Relaxed surfaces of LiO2Al7N6 (Pmc21)

Miller indices refer to the conventional cell with roughly a = 3.1 Å, b = 21.5 Å, c = 5.0 Å. A slab's termination, or an adsorbate's site, needn't be the most stable one. Unless it was free, the lattice is the bulk crystal's, which may come from another functional.

A (012) slab (70 Al, 10 Li, 60 N and 20 O atoms), relaxed in r2SCAN with the first 79 atoms held:
160
Lattice="3.0885 0 0 0 43.3139 0 0 0 28.6315" pbc="T T F"
N 1.544 6.273 11.316
Li 1.544 22.536 11.305
N 1.544 26.155 11.52
Li 1.544 42.411 11.511
N 0 3.588 11.628
Al 0 19.863 11.58
O 1.544 1.047 11.737
O 0 23.609 11.853
Al 0 39.765 11.852
Al 1.544 17.219 11.962
O 1.544 20.689 11.97
Al 1.544 37.088 12.168
Al 0 14.537 12.271
O 0 41.491 12.288
N 0 18.19 12.442
Al 0 34.408 12.477
N 1.544 38.936 12.544
Al 1.544 11.856 12.58
N 1.544 15.504 12.75
Al 1.544 31.728 12.786
Al 0 9.176 12.89
N 0 36.256 12.854
N 0 12.823 13.059
Al 0 29.048 13.096
Al 1.544 6.496 13.199
N 1.544 33.576 13.163
N 1.544 10.142 13.368
Al 1.544 26.366 13.405
Al 0 3.817 13.501
N 0 30.896 13.473
Al 0 23.704 13.635
N 0 7.463 13.678
Li 1.544 1.163 13.771
N 1.544 28.215 13.782
N 1.544 4.783 13.986
Li 1.544 21.039 13.977
Al 0 41.804 14.046
N 0 25.529 14.094
O 1.544 22.988 14.203
O 0 2.237 14.319
Al 0 18.393 14.318
Al 1.544 39.16 14.428
O 1.544 42.63 14.436
Al 1.544 15.716 14.634
Al 0 36.478 14.737
O 0 20.118 14.754
Al 0 13.036 14.943
N 0 40.132 14.908
N 1.544 17.563 15.01
Al 1.544 33.798 15.046
N 1.544 37.445 15.216
Al 1.544 10.356 15.252
N 0 14.884 15.32
Al 0 31.118 15.356
N 0 34.764 15.525
Al 0 7.675 15.562
N 1.544 12.204 15.629
Al 1.544 28.438 15.665
N 1.544 32.084 15.834
Al 1.544 4.993 15.871
N 0 9.524 15.939
Al 0 25.759 15.967
Al 0 2.332 16.101
N 0 29.404 16.144
N 1.544 6.842 16.248
Li 1.544 23.105 16.237
Li 1.544 42.98 16.443
Al 0 20.432 16.512
N 1.544 26.724 16.452
N 0 4.157 16.56
O 1.544 1.616 16.669
O 0 24.178 16.785
Al 0 40.335 16.784
Al 1.544 17.788 16.894
O 1.544 21.258 16.902
Al 1.544 37.657 17.1
Al 0 15.106 17.203
O 0 42.06 17.22
N 0 18.759 17.374
Al 0 13.92 7.215
Al 1.544 16.724 7.349
N 0 17.587 7.542
N 1.544 14.902 7.746
Al 0 8.559 7.811
Al 1.544 11.315 7.818
N 0 12.252 8.138
N 1.544 9.558 8.371
Al 0 3.209 8.521
Al 1.544 5.956 8.494
N 0 6.903 8.769
Li 1.544 20.137 8.923
Li 1.544 0.619 8.981
N 1.544 4.212 9.047
Al 0 41.131 8.978
O 1.544 42.013 9.305
O 0 1.666 9.418
Al 0 17.811 9.385
Al 1.544 38.605 9.545
Al 1.544 15.124 9.695
Al 0 35.909 9.692
O 0 19.572 9.787
N 1.544 16.988 10.048
N 0 39.546 9.96
Al 0 12.483 10.061
N 1.544 36.868 10.207
Al 1.544 9.772 10.316
Al 0 30.548 10.255
Al 1.544 33.24 10.269
N 0 14.317 10.361
N 0 34.197 10.519
Al 0 7.13 10.707
N 1.544 11.624 10.654
N 1.544 31.503 10.838
Al 1.544 4.41 10.99
N 0 8.963 10.977
Al 0 25.143 10.995
Al 1.544 27.887 10.986
N 0 28.843 11.13
Al 0 1.77 11.215
N 1.544 39.517 17.288
Al 0 34.985 17.498
Al 1.544 12.422 17.562
N 1.544 16.065 17.588
N 0 36.808 17.574
Al 1.544 32.302 17.801
Al 0 9.727 17.87
N 0 13.387 17.919
N 1.544 34.122 17.935
Al 0 29.612 18.117
Al 1.544 7.022 18.184
N 1.544 10.69 18.24
N 0 31.434 18.233
Al 1.544 26.926 18.403
Al 0 4.294 18.488
N 0 7.993 18.552
Al 0 24.183 18.608
N 1.544 28.746 18.557
N 0 26.04 18.805
Al 0 42.635 18.827
N 1.544 5.284 18.87
O 1.544 23.533 19.104
O 0 2.714 19.26
Al 0 19.081 19.277
Li 1.544 1.734 19.439
O 1.544 43.02 19.425
Al 1.544 16.293 19.549
N 1.544 18.129 19.647
Li 1.544 21.731 19.593
O 0 20.731 19.687
Al 0 13.614 19.892
N 0 15.437 19.999
Al 1.544 10.915 20.21
N 1.544 12.738 20.308
Al 0 8.219 20.518
N 0 10.041 20.63
Al 1.544 5.518 20.839
N 1.544 7.344 20.936
Al 0 2.813 21.145
N 0 4.656 21.284
O 1.544 2.086 21.435

A (001) slab (42 Al, 6 Li, 36 N and 12 O atoms), relaxed in r2SCAN with the first 32 atoms held:
96
Lattice="3.0885 0 0 0 21.5142 0 0 0 27.1724" pbc="T T F"
Li 1.544 0.897 12.028
Al 0 19.724 11.995
Al 0 3.564 12.065
Al 1.544 6.26 12.072
Al 0 8.958 12.071
Al 1.544 11.656 12.071
Al 0 14.354 12.071
Al 1.544 17.054 12.071
O 1.544 20.5 12.477
O 0 1.9 12.695
N 1.544 4.468 12.656
N 0 7.165 12.658
N 1.544 9.863 12.657
N 0 12.561 12.657
N 1.544 15.26 12.658
N 0 17.964 12.659
Al 0 1.79 14.477
Al 0 17.95 14.547
Li 1.544 20.618 14.511
Al 1.544 4.461 14.554
Al 0 7.16 14.553
Al 1.544 9.859 14.553
Al 0 12.557 14.553
Al 1.544 15.254 14.554
O 1.544 1.014 14.959
N 0 3.551 15.142
N 1.544 6.254 15.14
N 0 8.953 15.14
N 1.544 11.652 15.14
N 0 14.349 15.14
N 1.544 17.047 15.139
O 0 19.614 15.178
Al 0 8.98 6.948
Al 0 19.581 6.868
Al 0 3.505 6.988
Al 0 14.323 6.979
Li 1.544 0.872 7.175
Al 1.544 11.686 7.227
Al 1.544 17.068 7.18
O 1.544 20.446 7.206
Al 1.544 6.252 7.437
N 1.544 9.874 7.636
N 1.544 15.254 7.605
O 0 1.879 7.722
N 1.544 4.447 7.651
N 0 7.195 7.667
N 0 12.567 7.703
N 0 17.944 7.74
Al 0 1.775 9.512
Al 1.544 4.413 9.607
Al 0 7.201 9.642
Al 1.544 9.866 9.583
Al 0 12.575 9.637
Al 1.544 15.251 9.576
Al 0 17.952 9.644
Li 1.544 20.598 9.634
O 1.544 0.987 9.932
N 1.544 6.25 10.089
N 0 8.97 10.145
N 1.544 11.652 10.137
N 0 14.36 10.137
N 1.544 17.037 10.144
N 0 3.533 10.153
O 0 19.63 10.191
Li 1.544 0.862 17.028
Al 0 19.8 16.984
Al 0 3.511 17.071
Al 1.544 6.253 17.086
Al 0 8.958 17.085
Al 1.544 11.666 17.084
Al 0 14.374 17.08
Al 1.544 17.093 17.07
O 1.544 20.549 17.294
N 1.544 4.447 17.537
N 0 17.999 17.55
O 0 1.834 17.563
N 0 7.162 17.565
N 1.544 9.87 17.563
N 0 12.579 17.565
N 1.544 15.291 17.556
Al 0 1.679 19.381
Al 1.544 4.442 19.528
Al 0 7.149 19.549
Al 1.544 9.868 19.542
Al 0 12.591 19.547
Al 1.544 15.293 19.532
Al 0 18.114 19.488
N 1.544 17.125 19.746
O 1.544 0.996 19.832
N 0 3.508 19.757
N 1.544 6.232 19.867
N 0 8.95 19.861
N 1.544 11.669 19.858
N 0 14.389 19.878
O 0 19.711 20.052
Li 1.544 20.682 20.212

A (001) slab (42 Al, 6 Li, 36 N and 12 O atoms), relaxed in r2SCAN with the first 32 atoms held:
96
Lattice="3.0885 0 0 0 21.5142 0 0 0 27.1724" pbc="T T F"
Li 1.544 0.897 12.028
Al 0 19.724 11.995
Al 0 3.564 12.065
Al 1.544 6.26 12.072
Al 0 8.958 12.071
Al 1.544 11.656 12.071
Al 0 14.354 12.071
Al 1.544 17.054 12.071
O 1.544 20.5 12.477
O 0 1.9 12.695
N 1.544 4.468 12.656
N 0 7.165 12.658
N 1.544 9.863 12.657
N 0 12.561 12.657
N 1.544 15.26 12.658
N 0 17.964 12.659
Al 0 1.79 14.477
Al 0 17.95 14.547
Li 1.544 20.618 14.511
Al 1.544 4.461 14.554
Al 0 7.16 14.553
Al 1.544 9.859 14.553
Al 0 12.557 14.553
Al 1.544 15.254 14.554
O 1.544 1.014 14.959
N 0 3.551 15.142
N 1.544 6.254 15.14
N 0 8.953 15.14
N 1.544 11.652 15.14
N 0 14.349 15.14
N 1.544 17.047 15.139
O 0 19.614 15.178
Al 0 19.547 6.812
Al 0 3.503 6.965
Al 0 9.024 6.994
Li 1.544 0.872 7.125
Al 1.544 11.647 7.101
Al 0 14.327 7.093
Al 1.544 17.092 7.094
O 1.544 20.431 7.051
Al 1.544 6.246 7.443
N 0 7.204 7.634
N 1.544 15.267 7.597
O 0 1.874 7.711
N 1.544 4.443 7.655
N 1.544 9.865 7.688
N 0 12.55 7.67
N 0 17.946 7.74
Al 0 1.777 9.499
Al 1.544 4.408 9.6
Al 0 7.208 9.632
Al 1.544 9.874 9.603
Al 0 12.561 9.613
Al 1.544 15.267 9.585
Al 0 17.954 9.63
Li 1.544 20.608 9.705
O 1.544 0.986 9.929
N 1.544 6.253 10.077
N 1.544 11.659 10.147
N 0 14.358 10.119
N 0 3.531 10.154
N 0 8.968 10.156
N 1.544 17.044 10.15
O 0 19.632 10.193
Li 1.544 0.865 17.036
Al 0 19.797 16.986
Al 0 3.515 17.067
Al 1.544 6.252 17.083
Al 0 8.958 17.083
Al 1.544 11.666 17.082
Al 0 14.374 17.077
Al 1.544 17.093 17.069
O 1.544 20.549 17.296
N 1.544 4.448 17.541
O 0 1.842 17.571
N 0 7.162 17.564
N 1.544 9.87 17.563
N 0 12.579 17.566
N 1.544 15.289 17.557
N 0 17.997 17.553
Al 0 1.683 19.389
Al 1.544 4.44 19.525
Al 0 7.151 19.548
Al 1.544 9.869 19.544
Al 0 12.588 19.549
Al 1.544 15.295 19.529
Al 0 18.104 19.494
O 1.544 0.997 19.831
N 0 3.509 19.776
N 1.544 17.119 19.767
N 1.544 6.233 19.866
N 0 8.951 19.863
N 1.544 11.669 19.864
N 0 14.389 19.872
O 0 19.716 20.022
Li 1.544 20.681 20.169

A (131) slab (70 Al, 10 Li, 60 N and 20 O atoms), relaxed in r2SCAN with the first 68 atoms held:
160
Lattice="5.847 0 0 -0.9528 22.9076 0 0 0 27.6226" pbc="T T F"
Li 4.943 0.411 11.34
N -0.031 14.732 11.347
Al 2.872 4.2 11.354
N 3.71 18.577 11.357
Al 1.991 1.256 11.631
Al 3.146 20.351 11.632
N 5.001 11.748 11.652
N 2.893 15.587 11.659
N 4.185 8.764 11.956
N 2.077 12.602 11.964
Al 2.395 17.378 11.985
Li 0.251 21.184 11.956
N 3.369 5.779 12.261
N 1.261 9.618 12.269
Al 1.579 14.393 12.289
Al -0.534 18.222 12.289
N 2.555 2.789 12.565
N 0.446 6.634 12.574
Al 0.763 11.408 12.594
Al 4.503 15.238 12.598
O 0.632 22.897 12.835
N 5.476 3.651 12.878
Al -0.052 8.424 12.899
Al 3.687 12.254 12.903
O 4.693 0.782 13.247
Al 4.98 5.44 13.204
Al 2.871 9.27 13.208
O 0.001 19.67 13.174
O 2.74 20.542 13.37
Al 4.158 2.459 13.506
Al 2.055 6.286 13.513
N 5 16.815 13.504
Al 1.24 3.3 13.817
N 4.185 13.831 13.81
N 2.079 17.676 13.82
Li 2.359 22.418 13.803
Al 0.359 0.355 14.094
N 3.369 10.848 14.115
N 1.261 14.687 14.122
Al 1.514 19.45 14.095
N 2.553 7.863 14.419
N 0.446 11.702 14.427
Al 0.764 16.478 14.448
Li 4.466 20.283 14.419
N 1.738 4.878 14.724
N 5.477 8.717 14.732
Al -0.052 13.492 14.752
Al 3.681 17.321 14.752
N 0.924 1.888 15.028
N 4.661 5.733 15.037
Al 4.979 10.508 15.057
Al 2.872 14.338 15.061
N 3.845 2.75 15.341
O 4.847 21.996 15.298
Al 4.163 7.523 15.362
Al 2.056 11.354 15.366
O 4.217 18.769 15.637
Al 3.348 4.539 15.667
Al 1.24 8.369 15.671
O 2.109 22.789 15.71
O 1.108 19.641 15.833
Al 2.526 1.558 15.969
Al 0.424 5.385 15.976
N 3.368 15.915 15.967
Al 5.456 2.399 16.28
N 2.554 12.931 16.273
N 0.447 16.775 16.283
Li 0.727 21.517 16.266
Li 5.555 0.084 7.555
Al 0.597 3.088 7.834
Al 3.76 19.76 7.797
Al 2.932 16.768 7.995
O 5.166 1.866 8.063
O 2.172 2.441 8.12
O 3.56 21.435 8.142
Al 2.111 13.792 8.287
N 2.634 18.525 8.523
Al 1.312 10.9 8.575
O 0.229 22.371 8.617
N 1.812 15.553 8.844
N -0.533 19.48 8.851
Al 3.682 2.247 9.048
Al 0.42 7.924 9.085
N 4.506 16.461 9.13
Li 1.281 1.109 9.196
Al 5.378 4.892 9.197
N 0.995 12.619 9.205
Al -0.851 21.291 9.325
Li 1.965 22.064 9.251
N 0.19 9.677 9.463
N 3.704 13.5 9.454
Al 1.17 19.088 9.64
N 5.16 6.662 9.749
Al 4.267 18.199 9.684
N 2.899 10.539 9.753
Al 3.397 15.239 9.963
Al 0.355 16.073 9.984
N 4.226 3.716 10.102
N 2.013 7.546 10.067
O 3.168 0.971 10.279
Al 2.594 12.285 10.278
Al -0.46 13.127 10.333
N 1.148 4.518 10.447
Al 1.806 9.331 10.583
Al 4.571 10.168 10.639
O 1.682 20.514 10.596
O 0.474 1.636 10.831
Al 0.921 6.257 10.887
Al 3.725 7.157 10.949
N 0.765 17.705 10.916
O 4.389 21.437 10.984
Al -0.062 3.275 11.124
N 1.732 9.941 16.543
Al -0.089 18.538 16.535
Al 3.635 22.398 16.488
N -0.375 13.774 16.575
N 0.9 6.957 16.848
N 4.646 10.783 16.879
Al 5.011 15.543 16.949
Li 2.817 19.394 16.9
N 0.084 3.957 17.172
N 3.809 7.786 17.183
Al 4.18 12.571 17.243
Al 2.024 16.409 17.28
N 5.121 0.971 17.403
N 2.955 4.79 17.482
Al 3.352 9.581 17.533
Al 1.217 13.439 17.597
O 3.367 21.11 17.709
N 2.142 1.742 17.847
Al 2.507 6.586 17.839
Al 0.394 10.443 17.881
O 2.564 17.933 18.073
Al 1.684 3.577 18.214
Al 5.406 7.461 18.184
O -0.568 18.849 18.217
N 1.765 14.998 18.394
Al 0.774 0.599 18.5
Al 4.56 4.515 18.467
O 0.701 21.903 18.512
Al 4.153 17.61 18.633
Li -0.718 20.614 18.63
Al 3.812 1.605 18.732
N 0.957 11.991 18.697
N 4.584 15.911 18.737
Al 2.407 21.889 18.943
N 0.138 9.003 18.99
N 3.768 12.887 19.049
Al 3.37 14.638 19.098
N 5.146 6.03 19.294
N 2.939 9.863 19.347
Al 2.557 11.615 19.417
N 4.138 3.143 19.584
N 2.088 6.829 19.66
Al 1.725 8.593 19.718
N 4.195 0.209 19.953
N 1.138 3.768 20.017
Al 0.861 5.566 20.039
N 5.587 0.749 20.1
Al 5.64 2.619 20.371

A (141) slab (70 Al, 10 Li, 60 N and 20 O atoms), relaxed in r2SCAN with the first 56 atoms held:
160
Lattice="5.847 0 0 0.6786 23.9353 0 0 0 25.5001" pbc="T T F"
O 4.371 1.882 10.744
O 5.372 5.026 10.947
N 0.308 7.917 10.875
N 1.124 10.916 10.879
N 1.94 13.916 10.882
N 2.756 16.915 10.886
N 3.571 19.916 10.891
N 4.389 22.92 10.898
Al 3.146 0.721 11.354
Li 3.99 3.703 11.369
Al 4.836 6.667 11.376
Al 5.658 9.663 11.383
Al 0.626 12.663 11.386
Al 1.442 15.663 11.39
Al 2.258 18.663 11.394
Al 3.074 21.664 11.398
Al 1.038 4.514 11.744
Li 0.251 1.517 11.761
Al 1.919 7.472 11.773
Al 2.734 10.473 11.777
Al 3.55 13.473 11.781
Al 4.366 16.473 11.785
Al 5.182 19.472 11.789
Al 5.991 22.471 11.788
O 0.632 3.131 12.812
N 1.602 5.943 12.832
N 2.416 8.948 12.837
N 3.232 11.949 12.841
N 4.048 14.949 12.845
N 4.864 17.948 12.849
O 0.68 23.821 12.817
N 5.678 20.948 12.852
O 2.74 0.733 13.102
N 4.523 6.768 13.232
N 5.34 9.767 13.236
N 6.156 12.766 13.24
N 1.124 15.766 13.244
N 1.94 18.767 13.248
O 3.741 3.877 13.304
N 2.757 21.771 13.255
Li 2.359 2.554 13.726
Al 3.205 5.518 13.734
Al 4.027 8.514 13.74
Al 4.842 11.514 13.743
Al 5.658 14.514 13.747
Al 2.193 23.507 13.711
Al 0.626 17.514 13.751
Al 1.442 20.515 13.756
Li 4.466 0.368 14.119
Al 5.254 3.365 14.102
Al 0.287 6.322 14.13
Al 1.103 9.324 14.134
Al 1.918 12.324 14.138
Al 2.734 15.323 14.142
Al 3.55 18.323 14.146
Al 4.36 21.322 14.145
Al 0.333 9.467 7.318
Al 2.813 18.511 7.337
Li 4.555 3.671 7.425
Al 1.137 12.499 7.391
Al 1.972 15.522 7.388
Al 3.621 21.444 7.364
Al 3.744 0.522 7.511
Al 5.273 6.483 7.451
O 3.548 2.162 7.937
N 5.88 11.172 8.033
N 0.858 14.201 8.039
N 3.305 23.147 8.022
O 4.049 5.386 8.089
N 5.079 8.196 8.116
N 1.688 17.21 8.054
N 2.5 20.176 8.088
N 1.913 9.071 8.416
N 2.711 12.075 8.421
N 3.538 15.082 8.427
N 4.372 18.07 8.431
N 5.188 21.05 8.434
N 5.312 0.149 8.464
O 0.207 3.088 8.484
O 1.068 6.168 8.464
Al 5.008 1.917 9.115
Al 1.639 10.744 9.15
Li 1.939 2.659 9.158
Al 0.809 7.803 9.165
Al 3.605 8.616 9.237
Al 4.421 11.601 9.216
Al 2.477 13.757 9.162
Al 5.24 14.615 9.223
Al 3.289 16.771 9.163
Al 6.066 17.61 9.227
Al 4.103 19.74 9.175
Al 1.041 20.585 9.236
Al 4.974 22.709 9.204
Al 1.851 23.601 9.22
Li 0.161 4.662 9.278
Al 2.724 5.641 9.271
O 1.693 0.993 10.284
O 2.194 4.319 10.332
N 3.198 7.116 10.346
N 4.027 10.113 10.346
N 4.844 13.105 10.33
N 5.667 16.103 10.344
N 1.433 22.102 10.334
N 0.632 19.096 10.357
O 4.737 1.971 15.001
N 5.789 4.812 15.146
O 4.938 22.666 15.104
N 0.767 7.805 15.156
N 1.59 10.802 15.158
N 2.408 13.8 15.161
N 3.227 16.8 15.165
N 4.039 19.807 15.175
O 1.877 23.454 15.405
O 2.098 2.756 15.591
N 2.848 5.618 15.57
N 3.679 8.612 15.573
N 4.502 11.613 15.575
N 5.322 14.617 15.579
N 6.144 17.618 15.582
N 1.109 20.631 15.586
Al 6.467 22.432 16.012
Al 1.548 4.317 16.06
Al 2.39 7.342 16.104
Al 3.213 10.349 16.112
Al 4.035 13.355 16.115
Al 4.855 16.362 16.12
Al 5.683 19.362 16.11
Al 3.583 2.155 16.35
Li 3.503 23.243 16.426
Al 4.443 5.152 16.505
Al 5.269 8.159 16.531
Al 6.094 11.166 16.538
Al 1.067 14.176 16.543
Al 1.891 17.187 16.548
Al 2.688 20.208 16.533
O 3.359 0.79 17.381
N 4.276 3.559 17.405
N 5.004 6.609 17.486
N 5.836 9.618 17.494
N 0.808 12.629 17.497
N 1.626 15.64 17.503
N 2.451 18.66 17.498
O 3.269 21.587 17.481
O 6.021 22.49 17.723
N 1.103 4.401 17.895
N 1.966 7.438 17.937
N 2.799 10.46 17.94
N 3.619 13.48 17.942
N 4.436 16.505 17.945
N 5.268 19.535 17.932
Al 4.866 21.272 17.995
Al 0.749 6.142 18.165
Al 1.583 9.17 18.185
Al 2.404 12.188 18.184
Al 3.226 15.208 18.189
Al 4.059 18.243 18.186
Li 4.919 0.339 18.259
Al 5.782 3.053 18.266
Li 1.892 0.908 18.417
O 0.296 1.551 18.887

A (151) slab (70 Al, 10 Li, 60 N and 20 O atoms), relaxed in r2SCAN with the first 64 atoms held:
160
Lattice="5.847 0 0 2.3101 25.1952 0 0 0 26.4476" pbc="T T F"
Al 6.468 8.521 11.039
N 7.311 17.994 11.037
Al 2.669 6.343 11.204
N 3.571 15.784 11.225
Al 1.443 11.504 11.325
N 2.279 20.98 11.321
Al 3.55 9.285 11.509
N 4.387 18.77 11.51
Al 2.258 14.49 11.61
N 3.094 23.966 11.605
O 1.633 1.635 11.839
Al 4.366 12.273 11.794
N 5.203 21.757 11.795
Al 3.073 17.476 11.894
O 2.263 4.866 12.137
Al 5.181 15.259 12.078
N 6.02 24.748 12.083
O 4.371 2.451 12.201
Al 3.889 20.463 12.179
N 3.234 7.664 12.42
Al 5.997 18.245 12.363
Al 4.705 23.45 12.464
Al 6.813 21.231 12.647
Al 3.146 1.239 12.7
O 5.372 5.562 12.697
N 4.048 10.656 12.707
N 6.155 8.448 12.896
Al 7.623 24.218 12.928
Li 3.99 4.206 12.993
N 4.864 13.643 12.991
Li 0.251 1.993 13.18
N 1.124 11.433 13.181
Al 4.836 7.157 13.278
N 5.679 16.629 13.276
Al 1.038 4.979 13.443
N 1.94 14.419 13.465
Al 5.658 10.139 13.565
N 6.495 19.615 13.56
Al 1.919 7.92 13.748
N 2.756 17.406 13.749
Al 6.473 13.125 13.849
N 7.31 22.601 13.844
Al 2.734 10.908 14.033
N 3.571 20.393 14.034
O 5.848 0.27 14.078
Al 7.289 16.111 14.133
Al 3.55 13.894 14.318
N 4.389 23.383 14.323
O 2.74 1.087 14.441
O 0.632 3.501 14.377
Al 2.258 19.098 14.418
Al 4.366 16.881 14.602
N 1.602 6.299 14.659
Al 3.074 22.085 14.703
O 3.741 4.198 14.936
N 2.416 9.291 14.946
Al 5.182 19.867 14.887
Al 3.824 25.069 14.939
N 4.523 7.083 15.135
Li 2.359 2.842 15.233
N 3.232 12.278 15.231
Al 5.991 22.853 15.167
Li 4.466 0.628 15.419
N 5.34 10.068 15.42
Al 1.77 11.735 7.504
Al 2.776 14.809 7.613
Al 3.602 17.706 7.844
N 6.543 10.38 7.881
N 1.646 13.429 8.126
O 2.819 8.167 8.188
N 3.387 11.16 8.344
Al 4.398 20.698 8.251
N 2.491 16.38 8.52
Al 5.261 23.714 8.45
N 4.329 14.199 8.618
Al 3.779 1.365 8.741
Li 1.841 6.657 8.669
Al 2.181 9.726 8.773
N 3.295 19.321 8.759
N 5.192 17.183 8.919
Al 5.141 10.674 9.02
N 4.14 22.331 9.042
Li 4.501 4.496 9.119
Al 4.122 7.743 9.193
Al 3.262 12.813 9.215
N 5.994 20.162 9.224
N 2.634 0.081 9.391
O 3.546 2.95 9.424
Al 6.025 13.671 9.366
Al 4.099 15.821 9.509
N 6.846 23.145 9.511
Al 6.878 16.652 9.702
N 5.349 0.943 9.815
O 3.8 6.154 9.786
Al 4.899 18.774 9.788
Al 1.845 19.608 10.015
O 6.012 3.922 10.094
N 4.893 9.052 10.111
Al 5.744 21.79 10.08
N 5.623 12.042 10.318
Al 2.679 22.604 10.298
O 1.179 6.94 10.379
Al 6.572 24.751 10.385
Al 1.176 0.402 10.594
Al 4.99 2.627 10.571
N 1.945 9.774 10.634
N 6.476 15.025 10.627
Li 1.915 3.367 10.786
Li 5.885 5.49 10.938
N 2.744 12.793 10.964
N 4.043 15.266 15.478
Al 3.23 5.79 15.56
Al 5.248 3.637 15.702
N 6.146 13.055 15.685
Al 4.051 8.765 15.843
N 4.865 18.254 15.765
N 6.96 16.046 15.97
Al 6.095 6.545 16.069
Al 4.862 11.751 16.119
N 5.684 21.25 16.059
O 6.565 24.124 16.245
Al 1.072 9.536 16.347
N 1.937 19.038 16.257
Al 5.671 14.743 16.383
O 4.826 2.14 16.548
N 2.765 22.041 16.537
Al 1.883 12.529 16.619
Al 6.494 17.736 16.668
O 3.469 24.948 16.655
N 5.817 4.906 16.852
Al 2.703 15.519 16.889
Al 7.326 20.728 16.95
Al 2.243 23.762 17.135
O 2.096 2.863 17.225
N 0.804 7.913 17.155
Al 3.53 18.513 17.172
Al 1.564 4.478 17.446
N 2.819 5.727 17.387
N 1.627 10.904 17.437
Al 4.343 21.514 17.449
Al 3.549 2.028 17.678
N 3.626 8.714 17.667
N 2.445 13.895 17.707
Al 2.406 7.413 17.792
Li 5.277 24.456 17.803
N 4.451 11.703 17.948
Li 1.266 1.076 18.044
N 3.267 16.884 17.983
Al 3.228 10.407 18.074
N 5.264 14.699 18.215
Al 4.045 13.398 18.346
N 4.101 19.882 18.262
N 6.084 17.703 18.502
O 4.931 22.762 18.544
Al 4.869 16.395 18.624
O 3.053 0.842 18.707
N 6.924 20.717 18.787
O 7.649 23.691 18.807
Al 5.711 19.408 18.913
Al 6.535 22.447 19.056
